Relaxed structures from a DFT study of the fcc Ir(111) / C49 ZrSi2(001) junction

They can include metastable forms and reference structures, such as a clean host or a free molecule. Learned potentials proposed many of the starting structures, and made any amorphous part.

The stack (Ir84Si56Zr28), relaxed in r2SCAN under constraints:
168
Lattice="7.2844 0 0 -0.2569 14.9974 0 0 0 36" pbc="T T F"
Ir 3.078 0.594 6.5
Ir 0.492 1.477 6.5
Ir 5.19 2.359 6.5
Ir 2.604 3.241 6.5
Ir 0.018 4.123 6.5
Ir 4.716 5.005 6.5
Ir 2.13 5.888 6.5
Ir 6.828 6.77 6.5
Ir 4.242 7.652 6.5
Ir 1.656 8.534 6.5
Ir 6.354 9.416 6.5
Ir 3.768 10.299 6.5
Ir 1.182 11.181 6.5
Ir 5.881 12.063 6.5
Ir 3.295 12.945 6.5
Ir 0.708 13.827 6.5
Ir 5.407 14.71 6.5
Ir 1.522 0.299 8.718
Ir 6.221 1.181 8.718
Ir 3.635 2.063 8.718
Ir 1.049 2.946 8.718
Ir 5.747 3.828 8.718
Ir 3.161 4.71 8.718
Ir 0.575 5.592 8.718
Ir 5.273 6.474 8.718
Ir 2.687 7.357 8.718
Ir 0.101 8.239 8.718
Ir 4.799 9.121 8.718
Ir 2.213 10.003 8.718
Ir 6.912 10.885 8.718
Ir 4.325 11.768 8.718
Ir 1.739 12.65 8.718
Ir 6.438 13.532 8.718
Ir 3.852 14.414 8.718
Ir 7.258 0.01 10.915
Ir 4.669 0.885 10.909
Ir 2.092 1.768 10.913
Ir 6.781 2.647 10.916
Ir 4.189 3.515 10.913
Ir 1.613 4.408 10.919
Ir 6.296 5.278 10.898
Ir 3.712 6.182 10.904
Ir 1.131 7.069 10.907
Ir 5.839 7.949 10.893
Ir 3.234 8.833 10.893
Ir 0.669 9.719 10.906
Ir 5.35 10.586 10.915
Ir 2.764 11.472 10.935
Ir 0.182 12.35 10.927
Ir 4.873 13.23 10.91
Ir 2.298 14.125 10.933
Ir 4.285 7.674 13.044
Ir 3.154 0.593 13.143
Ir 0.536 1.478 13.128
Ir 0.05 4.11 13.121
Ir 4.732 4.966 13.09
Ir 2.151 5.899 13.108
Ir 6.855 6.742 13.083
Ir 1.687 8.55 13.119
Ir 6.407 9.416 13.108
Ir 5.881 12.045 13.122
Ir 3.33 12.957 13.136
Ir 0.729 13.826 13.127
Ir 5.412 14.688 13.12
Ir 5.224 2.342 13.173
Ir 2.66 3.233 13.153
Ir 3.781 10.297 13.171
Ir 1.22 11.177 13.194
Ir 5.277 6.474 15.167
Ir 1.611 0.292 15.3
Ir 6.315 1.108 15.317
Ir 2.77 7.403 15.271
Ir 0.125 8.184 15.321
Ir 4.87 9.105 15.329
Ir 1.773 12.725 15.348
Ir 6.367 13.499 15.312
Ir 1.132 2.931 15.365
Ir 3.198 4.745 15.363
Ir 0.629 5.602 15.399
Ir 6.9 10.867 15.422
Ir 4.309 11.805 15.375
Ir 5.794 3.839 15.544
Ir 3.754 1.98 15.627
Ir 2.194 10.058 15.861
Zr 3.894 14.341 16.864
Si 2.022 1.652 17.244
Si 5.761 2.112 17.291
Si 0.263 4.187 17.312
Si 3.707 8.761 17.275
Si 0.242 9.377 17.279
Si 5.809 12.014 17.251
Si 4.205 4.408 17.463
Si 2.251 11.942 17.459
Zr 0.243 14.286 17.549
Zr 2.104 6.495 17.623
Zr 5.969 6.695 17.6
Si 5.835 0.129 19.135
Si 2.403 0.059 19.193
Si 0.316 12.04 19.219
Si 3.983 12.087 19.166
Zr 4.055 2.334 19.337
Si 2.246 4.417 19.325
Si 4 7.502 19.264
Si 0.4 7.701 19.269
Zr 2.176 9.876 19.274
Zr 5.745 9.883 19.272
Zr 0.424 2.327 19.385
Si 5.881 4.523 19.354
Si 2.282 1.467 21.13
Si 5.889 1.477 21.116
Si 0.415 4.506 21.129
Si 4.051 4.507 21.13
Zr 2.197 6.688 21.143
Zr 5.85 6.71 21.141
Si 3.971 9.024 21.115
Si 0.333 9.098 21.119
Si 2.115 12.024 21.085
Si 5.761 12.017 21.085
Zr 0.242 14.191 21.06
Zr 3.897 14.181 21.119
Zr 0.449 2.335 22.949
Zr 5.783 9.854 22.938
Si 0.297 12.03 22.939
Si 3.94 12.019 22.944
Zr 4.086 2.335 22.959
Si 2.239 4.506 22.977
Si 5.881 4.512 22.97
Si 0.37 7.529 22.958
Si 4.012 7.502 22.964
Zr 2.15 9.857 22.951
Si 2.057 14.966 22.962
Si 5.702 14.975 22.961
Si 2.281 1.518 24.802
Si 5.923 1.518 24.802
Si 0.41 4.503 24.802
Si 4.052 4.503 24.802
Zr 2.199 6.658 24.802
Zr 5.841 6.658 24.802
Si 0.331 9.017 24.802
Si 3.973 9.017 24.802
Si 2.102 12.001 24.802
Si 5.745 12.001 24.802
Zr 0.25 14.156 24.802
Zr 3.892 14.156 24.802
Zr 0.449 2.349 26.638
Zr 4.092 2.349 26.638
Si 2.239 4.504 26.638
Si 5.881 4.504 26.638
Si 0.368 7.489 26.638
Si 4.01 7.489 26.638
Zr 2.142 9.848 26.638
Zr 5.784 9.848 26.638
Si 0.289 12.003 26.638
Si 3.932 12.003 26.638
Si 2.061 14.988 26.638
Si 5.703 14.988 26.638
Si 2.281 1.518 28.474
Si 5.923 1.518 28.474
Si 0.41 4.503 28.474
Si 4.052 4.503 28.474
Zr 2.199 6.658 28.474
Zr 5.841 6.658 28.474
Si 0.331 9.017 28.474
Si 3.973 9.017 28.474
Si 2.102 12.001 28.474
Si 5.745 12.001 28.474
Zr 0.25 14.156 28.474
Zr 3.892 14.156 28.474

The stack (Ir83Si56Zr28), relaxed in r2SCAN under constraints:
167
Lattice="7.2844 0 0 -0.2569 14.9974 0 0 0 36" pbc="T T F"
Ir 3.078 0.594 6.5
Ir 0.492 1.477 6.5
Ir 5.19 2.359 6.5
Ir 2.604 3.241 6.5
Ir 0.018 4.123 6.5
Ir 4.716 5.005 6.5
Ir 2.13 5.888 6.5
Ir 6.828 6.77 6.5
Ir 4.242 7.652 6.5
Ir 1.656 8.534 6.5
Ir 6.354 9.416 6.5
Ir 3.768 10.299 6.5
Ir 1.182 11.181 6.5
Ir 5.881 12.063 6.5
Ir 3.295 12.945 6.5
Ir 0.708 13.827 6.5
Ir 5.407 14.71 6.5
Ir 1.522 0.299 8.718
Ir 6.221 1.181 8.718
Ir 3.635 2.063 8.718
Ir 1.049 2.946 8.718
Ir 5.747 3.828 8.718
Ir 3.161 4.71 8.718
Ir 0.575 5.592 8.718
Ir 5.273 6.474 8.718
Ir 2.687 7.357 8.718
Ir 0.101 8.239 8.718
Ir 4.799 9.121 8.718
Ir 2.213 10.003 8.718
Ir 6.912 10.885 8.718
Ir 4.325 11.768 8.718
Ir 1.739 12.65 8.718
Ir 6.438 13.532 8.718
Ir 3.852 14.414 8.718
Ir 7.255 0.014 10.906
Ir 4.673 0.885 10.894
Ir 2.083 1.766 10.901
Ir 6.788 2.658 10.907
Ir 4.181 3.521 10.913
Ir 1.596 4.412 10.933
Ir 6.296 5.288 10.919
Ir 3.704 6.175 10.898
Ir 1.129 7.068 10.926
Ir 5.833 7.952 10.904
Ir 3.241 8.827 10.902
Ir 0.671 9.712 10.909
Ir 5.352 10.587 10.91
Ir 2.773 11.471 10.924
Ir 0.192 12.353 10.922
Ir 4.873 13.222 10.9
Ir 2.306 14.125 10.913
Ir 3.16 0.592 13.101
Ir 0.532 1.487 13.107
Ir 5.231 2.339 13.112
Ir 4.694 4.982 13.1
Ir 2.157 5.904 13.124
Ir 6.837 6.765 13.113
Ir 4.236 7.637 13.096
Ir 1.721 8.54 13.134
Ir 6.396 9.421 13.109
Ir 1.244 11.19 13.146
Ir 5.9 12.056 13.108
Ir 3.332 12.95 13.133
Ir 0.738 13.847 13.104
Ir 5.412 14.673 13.109
Ir 2.62 3.222 13.172
Ir 0.054 4.111 13.183
Ir 3.788 10.285 13.17
Ir 1.629 0.35 15.25
Ir 6.285 1.101 15.281
Ir 3.117 4.734 15.339
Ir 0.585 5.672 15.331
Ir 5.164 6.444 15.269
Ir 0.179 8.229 15.279
Ir 4.891 9.049 15.28
Ir 6.988 10.88 15.333
Ir 1.806 12.757 15.333
Ir 6.448 13.518 15.319
Ir 3.774 1.969 15.37
Ir 5.717 3.828 15.373
Ir 4.366 11.799 15.478
Ir 0.986 3.008 15.802
Ir 2.324 9.946 15.759
Zr 2.602 7.197 16.841
Zr 4.175 14.517 16.873
Si 2.406 1.689 17.198
Si 6.205 2.328 17.196
Si 4.561 4.943 17.215
Si 0.461 9.577 17.23
Si 6.036 12.066 17.233
Si 4.322 9.936 17.284
Si 2.653 12.074 17.334
Si 0.885 4.85 17.451
Zr 6.237 7.217 17.513
Zr 0.46 14.437 17.519
Si 6.156 0.53 19.05
Si 2.69 0.343 19.123
Si 2.64 4.969 19.108
Si 4.257 8 19.094
Zr 0.815 2.733 19.193
Zr 4.393 2.772 19.18
Si 6.261 4.934 19.156
Si 0.834 7.964 19.15
Si 0.629 12.325 19.238
Si 4.278 12.457 19.215
Zr 2.479 10.231 19.276
Zr 6.106 10.237 19.346
Si 2.623 1.88 21.002
Si 6.241 1.917 20.986
Si 0.776 4.897 21.011
Si 4.411 4.903 21.015
Zr 6.186 7.079 20.993
Si 2.446 12.407 21.031
Si 6.082 12.417 21.039
Zr 0.565 14.582 20.998
Zr 4.221 14.595 21.047
Zr 2.558 7.066 21.057
Si 0.69 9.364 21.068
Si 4.288 9.37 21.06
Zr 0.79 2.731 22.849
Zr 4.43 2.731 22.841
Si 2.646 0.384 22.867
Si 6.292 0.404 22.862
Si 2.588 4.896 22.864
Si 6.229 4.908 22.856
Si 0.711 7.857 22.885
Si 4.355 7.863 22.886
Zr 2.478 10.235 22.881
Zr 6.126 10.237 22.866
Si 0.628 12.413 22.884
Si 4.267 12.411 22.883
Si 2.619 1.908 24.713
Si 6.261 1.908 24.713
Si 0.748 4.893 24.713
Si 4.39 4.893 24.713
Zr 2.538 7.048 24.713
Zr 6.18 7.048 24.713
Si 0.669 9.407 24.713
Si 4.312 9.407 24.713
Si 2.441 12.392 24.713
Si 6.083 12.392 24.713
Zr 0.588 14.547 24.713
Zr 4.23 14.547 24.713
Si 2.656 0.381 26.549
Si 6.298 0.381 26.549
Zr 0.788 2.74 26.549
Zr 4.43 2.74 26.549
Si 2.577 4.895 26.549
Si 6.219 4.895 26.549
Si 0.706 7.88 26.549
Si 4.348 7.88 26.549
Zr 2.48 10.238 26.549
Zr 6.123 10.238 26.549
Si 0.628 12.393 26.549
Si 4.27 12.393 26.549
Si 2.619 1.908 28.386
Si 6.261 1.908 28.386
Si 0.748 4.893 28.386
Si 4.39 4.893 28.386
Zr 2.538 7.048 28.386
Zr 6.18 7.048 28.386
Si 0.669 9.407 28.386
Si 4.312 9.407 28.386
Si 2.441 12.392 28.386
Si 6.083 12.392 28.386
Zr 0.588 14.547 28.386
Zr 4.23 14.547 28.386

The stack (Ir85Si56Zr28), relaxed in r2SCAN under constraints:
169
Lattice="7.2844 0 0 -0.2569 14.9974 0 0 0 36" pbc="T T F"
Ir 3.078 0.594 6.5
Ir 0.492 1.477 6.5
Ir 5.19 2.359 6.5
Ir 2.604 3.241 6.5
Ir 0.018 4.123 6.5
Ir 4.716 5.005 6.5
Ir 2.13 5.888 6.5
Ir 6.828 6.77 6.5
Ir 4.242 7.652 6.5
Ir 1.656 8.534 6.5
Ir 6.354 9.416 6.5
Ir 3.768 10.299 6.5
Ir 1.182 11.181 6.5
Ir 5.881 12.063 6.5
Ir 3.295 12.945 6.5
Ir 0.708 13.827 6.5
Ir 5.407 14.71 6.5
Ir 1.522 0.299 8.718
Ir 6.221 1.181 8.718
Ir 3.635 2.063 8.718
Ir 1.049 2.946 8.718
Ir 5.747 3.828 8.718
Ir 3.161 4.71 8.718
Ir 0.575 5.592 8.718
Ir 5.273 6.474 8.718
Ir 2.687 7.357 8.718
Ir 0.101 8.239 8.718
Ir 4.799 9.121 8.718
Ir 2.213 10.003 8.718
Ir 6.912 10.885 8.718
Ir 4.325 11.768 8.718
Ir 1.739 12.65 8.718
Ir 6.438 13.532 8.718
Ir 3.852 14.414 8.718
Ir 7.256 0.002 10.923
Ir 4.67 0.877 10.91
Ir 2.084 1.765 10.922
Ir 6.771 2.635 10.903
Ir 4.188 3.537 10.917
Ir 1.607 4.422 10.916
Ir 6.311 5.298 10.904
Ir 3.707 6.189 10.904
Ir 1.146 7.071 10.919
Ir 5.827 7.936 10.92
Ir 3.24 8.817 10.923
Ir 0.655 9.698 10.923
Ir 5.346 10.579 10.897
Ir 2.761 11.472 10.914
Ir 0.196 12.359 10.906
Ir 4.886 13.241 10.902
Ir 2.302 14.131 10.901
Ir 3.135 0.59 13.139
Ir 0.519 1.464 13.142
Ir 5.215 2.323 13.107
Ir 2.629 3.245 13.128
Ir 0.046 4.094 13.095
Ir 4.751 5.032 13.066
Ir 2.158 5.896 13.147
Ir 6.882 6.767 13.124
Ir 6.361 9.388 13.111
Ir 3.792 10.296 13.105
Ir 1.198 11.167 13.131
Ir 5.931 12.054 13.069
Ir 3.313 12.967 13.079
Ir 0.754 13.831 13.136
Ir 4.259 7.65 13.181
Ir 1.704 8.529 13.189
Ir 5.429 14.711 13.173
Ir 5.763 3.835 15.187
Ir 4.376 11.826 15.167
Ir 3.23 4.729 15.315
Ir 0.594 5.53 15.345
Ir 6.887 10.867 15.317
Ir 6.504 13.488 15.31
Ir 1.619 0.298 15.363
Ir 3.697 2.083 15.367
Ir 1.105 2.94 15.42
Ir 5.32 6.484 15.357
Ir 0.113 8.242 15.401
Ir 4.808 9.161 15.437
Ir 2.262 10.046 15.419
Ir 1.803 12.65 15.356
Ir 6.309 1.196 15.67
Ir 2.662 7.365 15.925
Ir 3.963 14.394 16.058
Si 4.164 5.968 17.302
Si 0.589 6.774 17.268
Si 2.007 13.976 17.325
Si 0.784 1.397 17.396
Si 6.268 9.185 17.363
Si 6.092 14.296 17.415
Si 4.567 1.508 17.502
Zr 6.408 3.734 17.642
Si 2.608 9.151 17.585
Zr 4.314 11.311 17.634
Zr 0.695 11.453 17.64
Zr 2.561 3.681 17.666
Si 4.453 4.668 19.312
Si 0.811 4.813 19.339
Si 0.727 9.194 19.326
Si 6.102 12.29 19.341
Si 2.661 1.59 19.405
Si 6.289 1.648 19.448
Zr 2.579 6.983 19.361
Zr 6.192 7.002 19.385
Si 4.375 9.134 19.351
Si 2.489 12.273 19.383
Zr 4.224 14.473 19.436
Zr 0.584 14.485 19.527
Si 4.474 1.639 21.23
Si 0.834 1.662 21.242
Zr 2.624 3.828 21.222
Zr 6.272 3.844 21.239
Si 4.391 6.142 21.211
Si 0.761 6.194 21.218
Si 2.537 9.138 21.2
Si 6.182 9.139 21.207
Zr 0.671 11.327 21.223
Zr 4.318 11.315 21.24
Si 2.455 13.644 21.281
Si 6.056 13.642 21.27
Zr 6.208 6.976 23.049
Si 2.662 1.655 23.088
Si 6.303 1.659 23.087
Si 4.432 4.632 23.074
Si 0.795 4.651 23.073
Zr 2.573 6.981 23.062
Si 4.363 9.145 23.066
Si 0.718 9.151 23.062
Si 2.485 12.109 23.092
Si 6.123 12.111 23.092
Zr 0.615 14.48 23.077
Zr 4.253 14.48 23.093
Si 0.832 1.637 24.924
Si 4.474 1.637 24.924
Zr 2.621 3.792 24.924
Zr 6.264 3.792 24.924
Si 0.753 6.151 24.924
Si 4.396 6.151 24.924
Si 2.525 9.136 24.924
Si 6.167 9.136 24.924
Zr 0.672 11.291 24.924
Zr 4.314 11.291 24.924
Si 2.446 13.65 24.924
Si 6.088 13.65 24.924
Si 2.661 1.639 26.76
Si 6.303 1.639 26.76
Si 0.79 4.624 26.76
Si 4.432 4.624 26.76
Zr 2.564 6.983 26.76
Zr 6.206 6.983 26.76
Si 0.712 9.138 26.76
Si 4.354 9.138 26.76
Si 2.483 12.122 26.76
Si 6.125 12.122 26.76
Zr 0.615 14.481 26.76
Zr 4.257 14.481 26.76
Si 0.832 1.637 28.596
Si 4.474 1.637 28.596
Zr 2.621 3.792 28.596
Zr 6.264 3.792 28.596
Si 0.753 6.151 28.596
Si 4.396 6.151 28.596
Si 2.525 9.136 28.596
Si 6.167 9.136 28.596
Zr 0.672 11.291 28.596
Zr 4.314 11.291 28.596
Si 2.446 13.65 28.596
Si 6.088 13.65 28.596

The stack (Ir85Si56Zr28), relaxed in r2SCAN under constraints:
169
Lattice="7.2844 0 0 -0.2569 14.9974 0 0 0 36" pbc="T T F"
Ir 3.078 0.594 6.5
Ir 0.492 1.477 6.5
Ir 5.19 2.359 6.5
Ir 2.604 3.241 6.5
Ir 0.018 4.123 6.5
Ir 4.716 5.005 6.5
Ir 2.13 5.888 6.5
Ir 6.828 6.77 6.5
Ir 4.242 7.652 6.5
Ir 1.656 8.534 6.5
Ir 6.354 9.416 6.5
Ir 3.768 10.299 6.5
Ir 1.182 11.181 6.5
Ir 5.881 12.063 6.5
Ir 3.295 12.945 6.5
Ir 0.708 13.827 6.5
Ir 5.407 14.71 6.5
Ir 1.522 0.299 8.718
Ir 6.221 1.181 8.718
Ir 3.635 2.063 8.718
Ir 1.049 2.946 8.718
Ir 5.747 3.828 8.718
Ir 3.161 4.71 8.718
Ir 0.575 5.592 8.718
Ir 5.273 6.474 8.718
Ir 2.687 7.357 8.718
Ir 0.101 8.239 8.718
Ir 4.799 9.121 8.718
Ir 2.213 10.003 8.718
Ir 6.912 10.885 8.718
Ir 4.325 11.768 8.718
Ir 1.739 12.65 8.718
Ir 6.438 13.532 8.718
Ir 3.852 14.414 8.718
Ir 7.258 0.006 10.915
Ir 4.656 0.882 10.909
Ir 2.082 1.771 10.919
Ir 6.78 2.653 10.906
Ir 4.205 3.527 10.918
Ir 1.604 4.417 10.922
Ir 6.319 5.3 10.913
Ir 3.715 6.172 10.909
Ir 1.141 7.057 10.915
Ir 5.818 7.947 10.915
Ir 3.24 8.825 10.912
Ir 0.656 9.706 10.917
Ir 5.361 10.594 10.903
Ir 2.772 11.462 10.917
Ir 0.188 12.348 10.91
Ir 4.891 13.233 10.915
Ir 2.303 14.114 10.907
Ir 3.112 0.584 13.132
Ir 0.529 1.479 13.13
Ir 5.213 2.327 13.121
Ir 2.648 3.246 13.117
Ir 0.047 4.128 13.138
Ir 4.768 5.006 13.098
Ir 6.844 6.789 13.113
Ir 4.244 7.651 13.124
Ir 1.702 8.532 13.132
Ir 6.364 9.413 13.105
Ir 3.788 10.279 13.131
Ir 1.218 11.177 13.144
Ir 5.928 12.064 13.122
Ir 3.343 12.937 13.113
Ir 0.747 13.825 13.121
Ir 5.435 14.724 13.105
Ir 2.16 5.883 13.16
Ir 1.529 0.287 15.332
Ir 1.103 2.993 15.345
Ir 5.78 3.789 15.326
Ir 3.209 4.687 15.33
Ir 5.277 6.468 15.322
Ir 0.118 8.273 15.285
Ir 4.371 11.713 15.309
Ir 6.491 13.548 15.314
Ir 3.672 2.093 15.404
Ir 0.539 5.614 15.414
Ir 2.22 10.001 15.384
Ir 6.945 10.893 15.406
Ir 1.742 12.645 15.364
Ir 3.911 14.374 15.407
Ir 6.322 1.218 15.523
Ir 2.638 7.35 15.495
Ir 4.83 9.115 15.456
Si 2.954 0.509 17.121
Si 4.172 7.526 17.225
Si 7.134 2.781 17.336
Si 0.215 7.162 17.327
Si 5.411 10.481 17.343
Si 5.475 14.694 17.276
Si 3.789 2.86 17.649
Zr 1.935 4.952 17.667
Zr 5.569 5.031 17.681
Si 1.812 10.353 17.668
Zr 0.065 12.515 17.679
Zr 3.472 12.56 17.664
Zr 1.925 8.129 19.345
Si 3.685 10.347 19.334
Si 5.421 13.376 19.338
Zr 0.169 0.688 19.359
Si 1.992 2.801 19.418
Si 5.604 2.83 19.39
Si 0.115 5.888 19.386
Si 3.745 5.956 19.361
Zr 5.562 8.178 19.422
Si 0.03 10.31 19.358
Si 1.771 13.51 19.42
Zr 3.864 0.662 19.558
Si 0.142 2.822 21.223
Si 3.775 2.848 21.243
Zr 1.942 5.01 21.248
Zr 5.574 5.018 21.232
Si 0.095 7.355 21.226
Si 3.722 7.379 21.227
Si 1.839 10.314 21.194
Si 5.476 10.334 21.221
Zr -0.022 12.5 21.241
Zr 3.619 12.518 21.237
Si 5.451 14.804 21.252
Si 1.729 14.875 21.275
Zr 0.185 0.673 23.088
Zr 3.836 0.668 23.074
Si 1.976 2.84 23.087
Si 5.624 2.843 23.079
Si 0.11 5.822 23.081
Si 3.75 5.838 23.079
Zr 1.889 8.166 23.07
Zr 5.529 8.17 23.061
Si 0.032 10.333 23.068
Si 3.671 10.34 23.067
Si 1.793 13.321 23.091
Si 5.445 13.3 23.092
Si 0.151 2.828 24.925
Si 3.793 2.828 24.925
Zr 1.94 4.983 24.925
Zr 5.582 4.983 24.925
Si 0.072 7.341 24.925
Si 3.714 7.341 24.925
Si 1.843 10.326 24.925
Si 5.485 10.326 24.925
Zr -0.01 12.481 24.925
Zr 3.633 12.481 24.925
Si 1.765 14.84 24.925
Si 5.407 14.84 24.925
Zr 0.19 0.674 26.762
Zr 3.832 0.674 26.762
Si 1.98 2.829 26.762
Si 5.622 2.829 26.762
Si 0.109 5.814 26.762
Si 3.751 5.814 26.762
Zr 1.883 8.173 26.762
Zr 5.525 8.173 26.762
Si 0.03 10.328 26.762
Si 3.672 10.328 26.762
Si 1.801 13.313 26.762
Si 5.444 13.313 26.762
Si 0.151 2.828 28.598
Si 3.793 2.828 28.598
Zr 1.94 4.983 28.598
Zr 5.582 4.983 28.598
Si 0.072 7.341 28.598
Si 3.714 7.341 28.598
Si 1.843 10.326 28.598
Si 5.485 10.326 28.598
Zr -0.01 12.481 28.598
Zr 3.633 12.481 28.598
Si 1.765 14.84 28.598
Si 5.407 14.84 28.598

The stack (Ir85Si58Zr29), relaxed in r2SCAN under constraints:
172
Lattice="7.2844 0 0 -0.2569 14.9974 0 0 0 36" pbc="T T F"
Ir 3.078 0.594 6.5
Ir 0.492 1.477 6.5
Ir 5.19 2.359 6.5
Ir 2.604 3.241 6.5
Ir 0.018 4.123 6.5
Ir 4.716 5.005 6.5
Ir 2.13 5.888 6.5
Ir 6.828 6.77 6.5
Ir 4.242 7.652 6.5
Ir 1.656 8.534 6.5
Ir 6.354 9.416 6.5
Ir 3.768 10.299 6.5
Ir 1.182 11.181 6.5
Ir 5.881 12.063 6.5
Ir 3.295 12.945 6.5
Ir 0.708 13.827 6.5
Ir 5.407 14.71 6.5
Ir 1.522 0.299 8.718
Ir 6.221 1.181 8.718
Ir 3.635 2.063 8.718
Ir 1.049 2.946 8.718
Ir 5.747 3.828 8.718
Ir 3.161 4.71 8.718
Ir 0.575 5.592 8.718
Ir 5.273 6.474 8.718
Ir 2.687 7.357 8.718
Ir 0.101 8.239 8.718
Ir 4.799 9.121 8.718
Ir 2.213 10.003 8.718
Ir 6.912 10.885 8.718
Ir 4.325 11.768 8.718
Ir 1.739 12.65 8.718
Ir 6.438 13.532 8.718
Ir 3.852 14.414 8.718
Ir 7.266 0.005 10.907
Ir 4.668 0.889 10.899
Ir 2.081 1.772 10.897
Ir 6.77 2.645 10.906
Ir 4.189 3.529 10.917
Ir 1.603 4.406 10.927
Ir 6.308 5.294 10.923
Ir 3.717 6.183 10.904
Ir 1.137 7.063 10.92
Ir 5.843 7.946 10.92
Ir 3.245 8.827 10.904
Ir 0.658 9.705 10.918
Ir 5.359 10.584 10.91
Ir 2.773 11.466 10.924
Ir 0.185 12.344 10.911
Ir 4.882 13.238 10.901
Ir 2.3 14.116 10.897
Ir 3.109 0.597 13.085
Ir 0.522 1.48 13.113
Ir 5.221 2.35 13.149
Ir 0.042 4.1 13.141
Ir 4.739 5.008 13.098
Ir 2.174 5.886 13.105
Ir 6.874 6.771 13.128
Ir 4.277 7.648 13.099
Ir 1.683 8.542 13.146
Ir 3.804 10.288 13.126
Ir 1.213 11.167 13.143
Ir 5.913 12.057 13.088
Ir 3.305 12.932 13.11
Ir 0.747 13.825 13.103
Ir 5.46 14.735 13.076
Ir 2.641 3.22 13.156
Ir 6.404 9.404 13.166
Ir 3.89 14.388 15.245
Ir 1.539 0.291 15.303
Ir 5.744 3.825 15.32
Ir 0.583 5.529 15.347
Ir 6.916 10.914 15.343
Ir 6.412 13.547 15.274
Ir 3.189 4.641 15.411
Ir 5.284 6.485 15.404
Ir 2.724 7.378 15.366
Ir 4.84 9.161 15.382
Ir 4.357 11.773 15.362
Ir 3.664 1.989 15.472
Ir 1.084 2.921 15.469
Ir 2.287 10.054 15.451
Ir 1.744 12.641 15.465
Ir 6.255 1.222 15.679
Ir 0.142 8.316 15.711
Si 2.053 5.816 17.158
Si 6.86 6.463 17.2
Si 5.016 13.277 17.151
Si 0.306 13.5 17.23
Si 4.294 7.713 17.302
Si 0.739 1.22 17.401
Si 4.619 5.235 17.356
Si 2.009 8.509 17.363
Zr 2.672 14.582 17.563
Si 4.972 1.313 17.692
Zr 4.442 10.6 17.826
Zr 0.89 10.875 17.813
Zr 2.836 3.148 17.859
Zr 6.635 3.444 17.864
Si 6.478 8.769 17.941
Si 6.299 11.904 19.448
Si 2.718 11.99 19.479
Si 4.675 4.23 19.597
Si 1.102 4.372 19.592
Zr 2.893 6.585 19.561
Si 6.568 1.276 19.682
Si 0.963 8.73 19.696
Si 2.923 1.183 19.822
Zr 6.439 6.532 19.761
Si 4.664 8.691 19.825
Zr 0.792 14.045 19.827
Zr 4.582 14.078 19.781
Zr 0.918 10.91 21.441
Si 1.073 1.239 21.51
Si 4.752 1.25 21.516
Zr 2.871 3.397 21.489
Zr 6.527 3.435 21.497
Si 1.05 5.732 21.481
Si 4.627 5.689 21.495
Si 2.77 8.735 21.475
Si 6.44 8.736 21.54
Zr 4.55 10.911 21.456
Si 6.324 13.146 21.512
Si 2.706 13.195 21.514
Si 1.052 4.224 23.346
Zr 2.827 6.565 23.331
Zr 6.468 6.562 23.326
Si 2.731 11.694 23.342
Si 6.378 11.67 23.345
Zr 0.864 14.048 23.347
Zr 4.518 14.049 23.35
Si 2.918 1.223 23.367
Si 6.558 1.235 23.371
Si 4.687 4.198 23.351
Si 0.978 8.737 23.351
Si 4.614 8.734 23.354
Si 1.088 1.217 25.191
Si 4.73 1.217 25.191
Zr 2.877 3.372 25.191
Zr 6.519 3.372 25.191
Si 1.009 5.731 25.191
Si 4.651 5.731 25.191
Si 2.78 8.716 25.191
Si 6.422 8.716 25.191
Zr 0.927 10.871 25.191
Zr 4.57 10.871 25.191
Si 2.702 13.23 25.191
Si 6.344 13.23 25.191
Si 2.917 1.219 27.027
Si 6.559 1.219 27.027
Si 1.046 4.204 27.027
Si 4.688 4.204 27.027
Zr 2.82 6.563 27.027
Zr 6.462 6.563 27.027
Si 0.967 8.718 27.027
Si 4.609 8.718 27.027
Si 2.738 11.703 27.027
Si 6.381 11.703 27.027
Zr 0.87 14.061 27.027
Zr 4.513 14.061 27.027
Si 1.088 1.217 28.863
Si 4.73 1.217 28.863
Zr 2.877 3.372 28.863
Zr 6.519 3.372 28.863
Si 1.009 5.731 28.863
Si 4.651 5.731 28.863
Si 2.78 8.716 28.863
Si 6.422 8.716 28.863
Zr 0.927 10.871 28.863
Zr 4.57 10.871 28.863
Si 2.702 13.23 28.863
Si 6.344 13.23 28.863
